Relaxed structures from a DFT study of interstitial H in amorphous In-Ga-Zn oxide (In:Ga:Zn = 3:2:1)

They can include metastable forms and reference structures, such as a clean host or a free molecule. Learned potentials proposed many of the starting structures, and made any amorphous part.

A periodic cell (Ga24HIn36O102Zn12, charge +1), relaxed in HSE06:
175
Lattice="13.0751 0 0 0 13.0751 0 0 0 13.0751" pbc="T T T"
O 6.412 2.973 0.135
O 11.684 0.406 0.393
In 7.793 7.425 0.378
In 8.108 1.891 0.623
In 12.265 2.345 0.743
O 1.117 1.222 0.823
O 4.163 6.081 0.837
Zn 12.628 7.436 0.797
Zn 2.217 2.947 0.921
In 9.325 4.706 0.941
O 6.002 8.592 0.889
O 1.024 11.622 0.893
In 7.053 12.076 1.032
O 10.726 11.132 1.13
O 0.41 3.895 1.202
O 7.375 5.525 1.208
In 5.571 4.478 1.321
O 3.179 9.08 1.304
O 3.515 13.01 1.521
Ga 4.497 7.742 1.582
In 12.601 10.297 1.565
Ga 9.612 9.618 1.703
O 9.065 0.479 1.829
O 11.159 8.378 1.815
O 6.554 0.79 2.012
O 3.925 3.17 2.069
Ga 1.71 12.96 2.129
Zn 4.684 1.275 2.247
O 0.616 6.841 2.308
O 7.988 10.772 2.25
O 10.875 5.075 2.41
O 8.528 8.072 2.373
In 10.923 12.919 2.403
O 8.593 3.217 2.477
Ga 3.376 10.326 2.719
O 11.746 2.043 2.89
In 13.069 4.958 2.868
O 5.176 10.657 2.95
In 6.769 9.125 2.983
O 12.848 12.602 3.113
In 10.205 6.986 3.211
O 5.35 7.575 3.257
Zn 10.355 3.399 3.404
O 2.321 11.646 3.441
O 1.682 1.274 3.502
O 5.627 4.695 3.491
In 8.103 1.026 3.586
O 0.019 9.738 3.551
O 10.099 10.079 3.628
O 1.83 4.373 3.692
Zn 7.608 4.46 3.713
Ga 3.661 4.167 3.828
In 1.202 7.952 3.845
O 2.948 9.034 3.999
Ga 12.981 1.298 4.111
Zn 8.662 11.266 4.138
O 4.701 0.618 4.285
O 8.897 5.779 4.31
O 9.894 12.919 4.307
Ga 5.384 6.313 4.617
Ga 11.475 9.444 4.572
In 5.526 11.719 4.665
Ga 2.975 1.167 4.75
O 7.419 2.557 4.839
O 11.484 7.645 4.808
In 0.676 11.483 4.77
O 7.232 9.947 4.88
O 12.352 4.971 4.969
O 3.73 5.7 5.047
O 7.309 12.679 4.971
O 3.684 2.846 5.189
O 10.281 2.776 5.238
Zn 1.366 4.206 5.5
O 12.709 0.109 5.638
O 0.238 2.543 5.587
In 5.567 2.042 5.738
O 1.326 7.385 5.764
Ga 3.072 9.507 5.757
O 11.939 10.602 5.938
Ga 11.762 3.519 5.996
O 6.56 6.221 5.98
O 4.288 10.945 6.113
O 2.332 0.291 6.204
Ga 8.678 2.699 6.231
In 10.794 12.488 6.163
In 8.643 6.371 6.288
O 1.555 10.355 6.3
In 12.559 6.567 6.423
Ga 8.072 9.759 6.521
O 4.036 8.274 6.656
O 9.071 8.326 6.84
O 8.635 4.339 6.92
O 9.198 11.259 6.868
Zn 0.727 1.109 6.984
In 2.961 6.446 6.99
O 5.596 0.324 7.152
O 8.877 1.153 7.176
O 1.185 5.106 7.174
In 7.526 12.563 7.227
O 6.214 3.012 7.404
O 10.599 6.283 7.488
In 3.595 12.438 7.541
Zn 6.3 5.014 7.638
O 6.804 10.541 7.615
In 0.047 10.006 7.697
O 11.69 3.758 7.787
In 5.056 9.562 7.914
O 4.416 5.357 8.082
O 12.778 7.921 8.054
O 11.063 12.964 8.22
In 9.842 4.57 8.566
In 10.549 8.09 8.551
O 0.544 1.737 8.757
In 0.488 3.893 8.78
O 7.728 5.932 8.757
O 3.608 10.783 8.831
O 0.853 11.691 8.808
In 5.514 1.717 8.887
O 11.379 10.023 8.87
Zn 9.937 11.306 8.948
O 3.606 0.843 8.957
Ga 9.697 1.038 8.989
O 2.594 7.316 8.973
O 5.603 8.05 9.207
O 8.426 12.67 9.28
O 9.506 2.765 9.553
O 2.397 3.642 9.603
Ga 3.994 4.529 9.639
Ga 7.294 7.399 9.715
O 8.837 8.478 9.709
In 12.621 0.093 9.759
In 0.754 7.264 9.948
Ga 2.107 10.873 9.918
Ga 4.055 7.481 10.069
O 5.218 3.305 10.166
O 0.122 5.303 10.275
O 1.01 9.383 10.345
In 2.408 1.752 10.358
O 6.17 0.722 10.606
O 10.104 5.205 10.56
O 11.572 7.797 10.61
O 10.72 0.732 10.666
Ga 7.36 12.472 10.831
H 9.208 5.181 10.914
O 7.124 10.641 10.904
O 4.183 5.855 10.953
In 12.057 9.809 11.035
O 9.998 10.742 10.977
O 1.041 0.499 11.172
Zn 10.605 2.715 11.183
Ga 8.608 9.526 11.24
O 3.968 8.735 11.431
O 7.05 7.904 11.508
O 12.369 11.764 11.549
Ga 10.944 6.452 11.677
O 2.623 11.164 11.662
Zn 5.425 2.244 11.76
O 12.402 3.076 11.834
O 3.657 1.492 12.045
O 1.772 7.138 12.005
Ga 0.326 4.616 12.09
In 5.708 9.572 12.058
In 10.361 12.382 12.25
O 2.15 4.277 12.45
Ga 3.029 5.874 12.413
In 2.114 9.193 12.437
O 8.232 12.944 12.461
In 3.747 12.61 12.603
Ga 0.366 12.868 12.73
O 12.258 5.906 12.791
O 9.52 6.384 12.827
O 5.495 11.513 12.89
O 9.783 2.952 12.998
O 0.026 9.153 12.972
O 8.815 9.274 13.051

A periodic cell (Ga24HIn36O102Zn12, charge +1), relaxed in r2SCAN:
175
Lattice="13.0751 0 0 0 13.0751 0 0 0 13.0751" pbc="T T T"
O 6.502 3.037 0.034
O 11.688 0.386 0.398
In 7.801 7.431 0.392
In 8.17 1.9 0.592
In 12.19 2.366 0.678
Zn 12.577 7.402 0.726
O 1.111 1.196 0.808
O 4.181 6.085 0.837
Zn 2.225 2.896 0.879
In 9.369 4.719 0.86
O 5.995 8.615 0.917
O 1.025 11.582 0.91
O 10.716 11.131 1.105
In 7.066 12.117 1.052
O 0.432 3.865 1.15
O 7.41 5.512 1.245
In 5.585 4.468 1.308
O 3.166 9.086 1.322
O 3.496 13.014 1.537
Ga 4.491 7.75 1.596
In 12.58 10.254 1.578
Ga 9.593 9.651 1.698
O 9.036 0.417 1.797
O 11.163 8.405 1.791
O 6.542 0.863 1.991
O 3.932 3.165 2.046
Ga 1.676 12.964 2.148
Zn 4.669 1.271 2.269
O 0.576 6.844 2.266
O 7.984 10.789 2.272
O 10.902 5.068 2.364
O 8.536 8.091 2.386
In 10.922 12.91 2.397
O 8.602 3.169 2.465
Ga 3.368 10.358 2.723
In 13.071 4.933 2.825
O 11.734 2.068 2.883
O 5.173 10.691 2.937
In 6.759 9.145 2.99
O 12.858 12.618 3.121
In 10.234 6.984 3.15
O 5.355 7.575 3.267
Zn 10.358 3.444 3.408
O 1.667 1.317 3.496
O 5.627 4.692 3.49
O 2.324 11.674 3.475
In 8.118 1.087 3.572
O 0.019 9.724 3.579
O 10.12 10.14 3.622
O 1.831 4.4 3.688
Zn 7.602 4.44 3.657
Ga 3.663 4.179 3.817
In 1.228 7.934 3.802
O 2.961 9.043 3.995
Ga 12.961 1.33 4.114
Zn 8.66 11.3 4.149
O 8.946 5.706 4.229
O 4.68 0.627 4.279
O 9.888 12.968 4.297
Ga 5.409 6.32 4.628
Ga 11.46 9.455 4.596
In 5.519 11.728 4.682
Ga 2.953 1.185 4.753
O 11.402 7.65 4.834
In 0.662 11.492 4.796
O 7.41 2.606 4.862
O 7.221 9.972 4.892
O 12.336 4.978 4.963
O 3.743 5.714 5.038
O 7.308 12.714 4.955
O 10.26 2.831 5.24
O 3.669 2.867 5.192
Zn 1.346 4.218 5.492
O 0.221 2.567 5.607
O 12.69 0.139 5.65
In 5.56 2.048 5.731
O 1.326 7.411 5.749
Ga 3.063 9.493 5.761
Ga 11.737 3.548 6.043
O 6.626 6.254 5.968
O 11.937 10.623 5.954
O 4.282 10.933 6.127
O 2.299 0.314 6.21
In 8.758 6.363 6.173
In 10.764 12.544 6.175
Ga 8.685 2.732 6.259
O 1.579 10.384 6.338
In 12.548 6.572 6.412
Ga 8.065 9.751 6.531
O 4.051 8.26 6.646
O 9.047 8.309 6.864
O 9.202 11.251 6.862
Zn 0.694 1.133 7
O 8.535 4.378 6.963
In 2.951 6.448 6.969
O 5.565 0.297 7.129
O 8.915 1.136 7.127
O 1.164 5.108 7.174
In 7.526 12.568 7.206
O 6.164 2.996 7.454
O 10.561 6.251 7.483
In 3.518 12.402 7.548
Zn 6.363 5.021 7.571
O 6.813 10.55 7.635
In 0.045 10.013 7.717
O 11.606 3.718 7.836
In 5.066 9.556 7.919
O 4.461 5.353 8.018
O 12.778 7.912 8.045
O 11.048 12.956 8.246
In 10.55 8.061 8.566
In 9.648 4.621 8.728
O 0.555 1.735 8.792
In 0.428 3.893 8.79
O 0.875 11.727 8.793
In 5.496 1.641 8.863
O 11.364 10.014 8.879
O 3.606 10.764 8.86
Zn 9.922 11.3 8.932
O 3.599 0.815 9.002
Ga 9.679 1.048 9.018
O 7.601 5.729 9.023
O 2.616 7.288 8.978
O 5.62 8.023 9.203
O 8.399 12.671 9.269
O 2.477 3.589 9.488
O 9.268 2.719 9.562
Ga 3.939 4.621 9.574
O 8.82 8.395 9.742
In 12.598 0.09 9.784
Ga 7.271 7.322 9.8
Ga 2.092 10.891 9.938
In 0.752 7.275 9.955
Ga 4.064 7.514 10.082
O 5.357 3.434 10.201
H 6.191 3.937 10.161
O 0.311 5.289 10.295
O 0.993 9.395 10.33
In 2.33 1.752 10.356
O 6.149 0.742 10.613
O 10.42 4.903 10.583
O 11.576 7.742 10.594
O 10.732 0.804 10.675
Ga 7.343 12.464 10.821
O 4.209 5.855 10.94
O 7.093 10.636 10.87
O 9.957 10.745 10.953
Zn 10.617 2.934 11.089
In 12.013 9.774 11.052
O 1.104 0.377 11.176
Ga 8.578 9.513 11.231
O 3.966 8.728 11.463
O 12.345 11.748 11.546
Ga 10.917 6.301 11.58
O 7.004 7.913 11.552
O 12.522 3.002 11.743
O 2.641 11.138 11.68
Zn 5.445 2.136 11.847
O 3.651 1.543 12.033
O 1.781 7.133 12.032
Ga 0.366 4.582 12.095
In 5.693 9.611 12.092
In 10.346 12.406 12.226
O 2.219 4.239 12.421
Ga 3.043 5.869 12.416
O 8.217 12.975 12.427
In 2.099 9.191 12.462
In 3.7 12.63 12.611
Ga 0.352 12.836 12.749
O 12.253 5.852 12.766
O 9.567 6.453 12.841
O 5.502 11.581 12.877
O 9.941 2.918 13.049
O 13.073 9.133 12.95
O 8.758 9.328 13.058

A periodic cell (Ga24HIn36O102Zn12, charge +1), relaxed in HSE06:
175
Lattice="13.0751 0 0 0 13.0751 0 0 0 13.0751" pbc="T T T"
O 6.473 3.008 0.072
O 11.676 0.394 0.389
In 7.81 7.425 0.382
In 8.162 1.916 0.626
In 12.191 2.362 0.688
Zn 12.583 7.411 0.748
O 1.101 1.209 0.815
O 4.189 6.085 0.834
In 9.368 4.729 0.876
O 6.003 8.604 0.912
O 1.012 11.603 0.898
Zn 2.175 2.948 0.967
In 7.085 12.123 1.035
O 10.719 11.135 1.117
O 0.384 3.859 1.222
O 7.406 5.506 1.209
In 5.585 4.474 1.314
O 3.174 9.077 1.318
O 3.491 13.034 1.522
Ga 4.501 7.747 1.592
In 12.581 10.271 1.56
Ga 9.597 9.642 1.693
O 9.035 0.436 1.815
O 11.156 8.402 1.799
O 6.549 0.84 2.001
O 3.933 3.18 2.066
Ga 1.678 12.964 2.135
Zn 4.675 1.274 2.266
O 0.571 6.851 2.298
O 7.975 10.787 2.254
O 10.884 5.077 2.388
O 8.528 8.086 2.373
In 10.918 12.916 2.392
O 8.597 3.177 2.477
Ga 3.364 10.33 2.729
O 11.717 2.031 2.887
In 13.063 4.958 2.862
In 6.763 9.142 2.977
O 5.16 10.666 2.952
O 12.845 12.606 3.113
In 10.216 6.992 3.158
O 5.355 7.582 3.266
Zn 10.362 3.419 3.402
O 2.31 11.653 3.446
O 1.667 1.29 3.508
O 5.635 4.705 3.484
In 8.113 1.067 3.585
O 0.007 9.723 3.555
O 10.1 10.11 3.618
O 1.833 4.398 3.697
Zn 7.609 4.445 3.67
Ga 3.664 4.185 3.831
In 1.209 7.946 3.826
O 2.942 9.036 4.01
Ga 12.959 1.309 4.11
Zn 8.656 11.286 4.136
O 8.92 5.747 4.245
O 4.686 0.619 4.285
O 9.892 12.949 4.301
Ga 5.411 6.321 4.62
Ga 11.456 9.444 4.571
In 5.523 11.723 4.663
Ga 2.963 1.181 4.753
O 11.407 7.645 4.824
In 0.655 11.474 4.763
O 7.412 2.584 4.865
O 7.224 9.957 4.876
O 7.304 12.696 4.947
O 12.342 4.973 4.982
O 3.754 5.714 5.048
O 10.254 2.84 5.25
O 3.692 2.856 5.179
Zn 1.331 4.212 5.496
O 12.708 0.109 5.637
O 0.205 2.549 5.598
In 5.565 2.045 5.73
O 1.306 7.366 5.744
Ga 3.068 9.523 5.765
O 11.929 10.603 5.934
Ga 11.736 3.539 6.048
O 6.614 6.252 5.97
O 4.284 10.954 6.112
O 2.338 0.328 6.227
In 8.737 6.365 6.191
In 10.784 12.502 6.156
Ga 8.68 2.739 6.264
O 1.547 10.364 6.304
In 12.534 6.569 6.422
Ga 8.053 9.745 6.519
O 4.02 8.287 6.673
O 9.195 11.244 6.84
O 9.015 8.301 6.883
Zn 0.708 1.117 6.984
O 8.559 4.383 6.968
In 2.944 6.457 6.972
O 5.603 0.313 7.131
O 8.876 1.153 7.148
O 1.182 5.095 7.183
In 7.543 12.559 7.194
O 6.154 3.011 7.437
O 10.557 6.271 7.488
In 3.587 12.431 7.536
Zn 6.335 5.041 7.581
O 6.794 10.549 7.609
In 0.03 10.008 7.697
O 11.633 3.746 7.835
In 5.06 9.555 7.937
O 4.429 5.35 8.029
O 12.778 7.916 8.043
O 11.05 12.961 8.213
In 10.543 8.062 8.576
In 9.668 4.625 8.723
O 0.565 1.73 8.775
In 0.452 3.886 8.784
O 3.599 10.788 8.836
O 0.841 11.697 8.805
In 5.542 1.663 8.855
O 11.36 10.003 8.867
Zn 9.939 11.306 8.929
O 3.646 0.847 8.967
Ga 9.684 1.046 9.002
O 7.588 5.736 9.022
O 2.614 7.288 8.987
O 5.61 8.026 9.213
O 8.42 12.654 9.258
O 9.312 2.723 9.55
O 2.468 3.578 9.548
Ga 3.924 4.617 9.585
In 12.597 0.093 9.769
Ga 7.268 7.327 9.802
O 8.821 8.391 9.755
In 0.753 7.274 9.949
Ga 2.088 10.879 9.923
Ga 4.056 7.513 10.097
O 5.368 3.451 10.194
H 6.186 3.971 10.166
In 2.358 1.708 10.33
O 0.316 5.29 10.279
O 1.001 9.385 10.338
O 6.224 0.772 10.579
O 10.738 0.781 10.649
O 10.406 4.933 10.577
O 11.576 7.756 10.596
Ga 7.376 12.465 10.815
O 4.189 5.851 10.947
O 7.11 10.641 10.887
In 12.033 9.779 11.043
O 9.978 10.739 10.96
Zn 10.595 2.956 11.102
O 1.068 0.416 11.167
Ga 8.596 9.518 11.233
O 3.98 8.755 11.454
O 12.35 11.747 11.544
Ga 10.916 6.315 11.584
O 7.002 7.907 11.554
O 2.628 11.146 11.667
Zn 5.465 2.13 11.825
O 12.482 3.031 11.781
O 3.694 1.468 11.963
O 1.805 7.151 12.015
Ga 0.35 4.597 12.075
In 5.714 9.601 12.097
In 10.361 12.409 12.209
Ga 3.034 5.871 12.429
O 8.235 12.968 12.433
O 2.175 4.267 12.482
In 2.108 9.194 12.453
In 3.714 12.599 12.621
Ga 0.347 12.854 12.741
O 12.269 5.88 12.753
O 9.575 6.446 12.851
O 5.514 11.565 12.887
O 0.015 9.141 12.959
O 9.902 2.932 13.058
O 8.771 9.311 13.053

A periodic cell (Ga24HIn36O102Zn12, charge +1), relaxed in r2SCAN:
175
Lattice="13.0751 0 0 0 13.0751 0 0 0 13.0751" pbc="T T T"
O 8.749 9.327 -0.001
O 6.488 3.015 0.085
O 11.717 0.365 0.411
In 7.8 7.423 0.384
In 8.165 1.891 0.569
In 12.235 2.34 0.664
O 1.137 1.176 0.813
Zn 2.268 2.861 0.819
Zn 12.534 7.4 0.754
In 9.381 4.726 0.853
O 4.176 6.079 0.859
O 6 8.595 0.895
O 1.041 11.56 0.928
In 7.087 12.074 1.018
O 0.442 3.861 1.142
O 10.716 11.122 1.131
In 5.597 4.466 1.319
O 7.425 5.518 1.291
O 3.169 9.089 1.315
Ga 4.489 7.753 1.587
In 12.58 10.248 1.588
O 3.523 12.965 1.554
Ga 9.6 9.63 1.723
O 9.064 0.426 1.773
O 11.15 8.388 1.84
O 6.542 0.804 1.978
O 3.953 3.153 2.053
Ga 1.702 12.951 2.158
Zn 4.677 1.258 2.257
O 0.599 6.855 2.257
O 7.992 10.78 2.286
O 10.874 5.095 2.396
O 8.528 8.07 2.403
In 10.941 12.913 2.411
O 8.606 3.179 2.467
Ga 3.373 10.366 2.709
In 0.013 4.945 2.806
O 11.78 2.052 2.858
O 5.181 10.675 2.936
In 6.762 9.135 2.998
O 12.883 12.623 3.133
Zn 10.39 3.393 3.322
In 10.187 6.973 3.252
O 5.345 7.574 3.259
In 8.076 1.025 3.522
O 1.712 1.31 3.497
O 5.641 4.684 3.518
O 2.345 11.673 3.499
Zn 7.644 4.489 3.637
O 0.026 9.742 3.589
O 1.846 4.394 3.668
O 10.112 10.123 3.651
Ga 3.671 4.163 3.802
In 1.23 7.953 3.797
O 2.972 9.052 3.992
Ga 13.004 1.334 4.109
Zn 8.664 11.285 4.169
O 4.727 0.664 4.297
O 9.89 12.974 4.296
O 8.91 5.727 4.405
Ga 5.357 6.322 4.613
Ga 11.475 9.468 4.61
In 5.518 11.743 4.659
Ga 2.99 1.19 4.767
O 11.438 7.665 4.846
In 0.673 11.512 4.816
O 7.481 2.543 4.859
O 12.375 5.003 4.926
O 7.216 9.948 4.904
O 7.32 12.68 4.97
O 3.71 5.701 5.06
O 10.409 2.826 5.171
O 3.687 2.882 5.215
Zn 1.435 4.249 5.493
O 0.316 2.578 5.59
O 12.685 0.169 5.656
O 1.307 7.432 5.746
Ga 3.083 9.54 5.748
In 5.604 2.137 5.754
Ga 11.856 3.569 5.999
O 6.524 6.274 5.997
O 11.948 10.64 5.965
Ga 8.887 2.534 6.098
O 4.299 10.983 6.144
O 2.315 0.298 6.203
In 10.765 12.546 6.193
O 1.581 10.379 6.34
In 8.599 6.363 6.374
In 12.537 6.575 6.392
Ga 8.072 9.756 6.537
O 4.049 8.286 6.631
O 9.091 8.335 6.849
O 9.207 11.242 6.879
Zn 0.719 1.13 7.005
O 8.515 4.085 7.014
In 2.868 6.519 6.986
O 9.041 1.027 7.081
O 5.638 0.442 7.172
O 1.121 5.121 7.17
In 7.527 12.559 7.226
H 7.58 3.755 7.346
O 6.206 3.213 7.442
O 10.511 6.199 7.476
O 6.81 10.55 7.645
In 3.559 12.457 7.577
Zn 6.056 5.302 7.664
In 0.053 10.013 7.726
O 11.636 3.695 7.789
In 5.049 9.573 7.925
O 12.74 7.898 8.033
O 4.248 5.396 8.125
O 11.087 12.906 8.282
O 7.704 5.983 8.614
In 10.556 8.057 8.552
In 9.809 4.555 8.699
O 0.541 1.727 8.784
In 0.429 3.887 8.807
O 0.895 11.718 8.796
In 5.523 1.778 8.906
O 11.38 10.004 8.893
O 3.633 10.804 8.879
Zn 9.927 11.272 8.94
O 3.613 0.881 8.976
Ga 9.736 1 9.043
O 2.561 7.427 8.961
O 5.598 7.999 9.17
O 8.41 12.673 9.272
O 9.334 2.69 9.52
O 2.37 3.622 9.572
Ga 3.927 4.534 9.699
Ga 7.301 7.397 9.715
O 8.837 8.467 9.714
In 12.633 0.084 9.796
Ga 2.106 10.889 9.946
In 0.731 7.283 9.976
Ga 4.029 7.503 10.06
O 5.198 3.342 10.203
O 0.217 5.312 10.296
O 0.984 9.406 10.35
In 2.382 1.765 10.392
O 6.122 0.727 10.628
O 10.335 4.897 10.618
O 11.56 7.738 10.592
O 10.752 0.798 10.704
Ga 7.327 12.473 10.816
O 7.103 10.635 10.869
O 4.166 5.886 10.962
O 9.974 10.748 10.974
Zn 10.611 2.914 11.115
In 12.01 9.774 11.062
O 1.126 0.388 11.183
Ga 8.59 9.526 11.246
O 3.953 8.734 11.438
O 7.033 7.889 11.504
Ga 10.917 6.294 11.577
O 12.367 11.744 11.556
O 12.52 3.009 11.738
O 2.642 11.151 11.692
Zn 5.418 2.256 11.791
O 1.758 7.142 12.047
O 3.63 1.565 12.132
Ga 0.36 4.591 12.1
In 5.692 9.585 12.063
In 10.363 12.403 12.247
O 2.212 4.258 12.423
Ga 3.029 5.89 12.443
O 8.228 12.962 12.421
In 2.087 9.202 12.465
In 3.742 12.636 12.611
O 12.233 5.845 12.785
O 9.563 6.46 12.836
Ga 0.389 12.81 12.751
O 5.506 11.539 12.877
O 13.051 9.125 12.96
O 9.941 2.914 13.055

A periodic cell (Ga24HIn36O102Zn12, charge +1), relaxed in HSE06:
175
Lattice="13.0751 0 0 0 13.0751 0 0 0 13.0751" pbc="T T T"
O 6.461 3.012 0.11
O 11.704 0.374 0.405
In 7.802 7.414 0.381
In 8.151 1.934 0.63
In 12.228 2.338 0.678
O 1.125 1.197 0.823
Zn 12.555 7.407 0.758
In 9.417 4.734 0.868
O 4.176 6.082 0.851
O 6.005 8.576 0.893
O 1.024 11.585 0.917
Zn 2.185 2.941 0.963
In 7.103 12.079 0.994
O 0.379 3.858 1.232
O 10.711 11.132 1.158
In 5.561 4.467 1.307
O 7.424 5.511 1.343
O 3.171 9.083 1.314
O 3.513 12.973 1.541
Ga 4.49 7.752 1.587
In 12.576 10.268 1.568
Ga 9.596 9.624 1.712
O 9.064 0.474 1.803
O 11.145 8.39 1.824
O 6.546 0.786 1.974
O 3.942 3.157 2.071
Ga 1.699 12.952 2.146
Zn 4.676 1.251 2.252
O 0.588 6.872 2.292
O 7.981 10.78 2.265
O 10.864 5.122 2.43
O 8.517 8.065 2.376
In 10.936 12.932 2.408
O 8.608 3.246 2.458
Ga 3.359 10.336 2.724
O 11.752 2.026 2.87
In 0.004 4.981 2.856
In 6.763 9.13 2.985
O 5.162 10.644 2.955
O 12.871 12.625 3.128
Zn 10.375 3.386 3.333
In 10.198 7.02 3.259
O 5.331 7.589 3.263
Zn 7.657 4.727 3.426
In 8.052 0.963 3.547
O 1.714 1.292 3.504
O 5.623 4.726 3.488
O 2.326 11.656 3.477
O 0.003 9.761 3.567
O 1.861 4.405 3.67
O 10.071 10.042 3.66
Ga 3.683 4.173 3.821
In 1.181 7.977 3.834
O 2.935 9.044 4.01
Ga 13.003 1.323 4.102
Zn 8.661 11.243 4.165
O 4.731 0.64 4.297
O 9.889 12.926 4.294
O 8.895 5.829 4.406
Ga 5.342 6.336 4.616
Ga 11.472 9.474 4.605
In 5.506 11.722 4.651
Ga 3.002 1.18 4.761
O 11.493 7.672 4.833
In 0.663 11.51 4.792
O 7.485 2.446 4.871
O 7.217 9.902 4.894
O 12.393 5.003 4.955
O 7.312 12.617 4.967
O 3.72 5.69 5.096
O 10.406 2.845 5.189
O 3.719 2.863 5.197
Zn 1.434 4.249 5.493
O 12.69 0.155 5.645
O 0.315 2.569 5.577
In 5.617 2.122 5.749
O 1.303 7.396 5.753
Ga 3.07 9.55 5.759
Ga 11.867 3.558 6.003
O 6.51 6.284 5.995
O 11.935 10.642 5.955
Ga 8.875 2.529 6.092
O 4.288 10.987 6.135
O 2.349 0.301 6.21
In 10.767 12.536 6.184
O 1.539 10.359 6.309
In 8.572 6.374 6.393
In 12.538 6.573 6.41
Ga 8.063 9.748 6.529
O 4.02 8.305 6.661
O 9.076 8.333 6.877
O 9.202 11.233 6.862
Zn 0.737 1.116 6.987
O 8.531 4.085 7.015
In 2.87 6.52 7.005
O 9.045 1.021 7.078
O 5.672 0.441 7.169
O 1.15 5.108 7.181
In 7.542 12.548 7.217
O 6.21 3.207 7.424
H 7.611 3.776 7.351
O 10.505 6.21 7.475
Zn 6.04 5.288 7.648
O 6.793 10.546 7.62
In 3.621 12.48 7.562
In 0.03 10.014 7.711
O 11.684 3.724 7.789
In 5.042 9.573 7.94
O 12.733 7.902 8.034
O 4.239 5.396 8.148
O 11.1 12.904 8.262
O 7.682 6 8.596
In 10.547 8.052 8.563
In 9.862 4.546 8.677
O 0.556 1.722 8.765
In 0.478 3.877 8.803
O 0.863 11.689 8.809
O 3.651 0.909 8.935
In 5.556 1.798 8.893
O 11.373 9.988 8.888
O 3.624 10.824 8.857
Zn 9.945 11.274 8.93
Ga 9.749 0.992 9.024
O 2.558 7.419 8.979
O 5.587 8.016 9.193
O 8.44 12.653 9.259
O 9.383 2.69 9.489
O 2.376 3.603 9.647
Ga 3.933 4.523 9.714
Ga 7.292 7.392 9.72
O 8.839 8.445 9.742
In 12.638 0.091 9.785
Ga 2.101 10.874 9.931
In 0.729 7.284 9.974
Ga 4.023 7.497 10.079
O 5.223 3.35 10.195
O 0.232 5.31 10.278
In 2.423 1.717 10.379
O 0.986 9.395 10.353
O 6.213 0.752 10.579
O 10.336 4.917 10.594
O 11.56 7.749 10.598
O 10.762 0.786 10.683
Ga 7.368 12.47 10.809
O 7.122 10.632 10.884
O 4.141 5.878 10.976
O 9.997 10.745 10.982
Zn 10.587 2.924 11.121
In 12.029 9.782 11.053
O 1.095 0.427 11.178
Ga 8.614 9.533 11.245
O 3.964 8.746 11.441
O 7.016 7.856 11.513
Ga 10.905 6.303 11.571
O 12.369 11.748 11.556
O 2.624 11.149 11.678
Zn 5.457 2.233 11.764
O 12.48 3.034 11.78
O 3.703 1.461 12.043
O 1.761 7.158 12.04
Ga 0.336 4.605 12.074
In 5.716 9.561 12.064
In 10.376 12.414 12.228
O 8.249 12.949 12.43
O 2.154 4.286 12.503
Ga 3.007 5.892 12.453
In 2.095 9.203 12.457
In 3.754 12.585 12.624
Ga 0.382 12.834 12.745
O 12.228 5.863 12.772
O 9.537 6.43 12.82
O 5.519 11.508 12.885
O 13.067 9.139 12.965
O 9.903 2.926 13.053
O 8.759 9.304 13.062
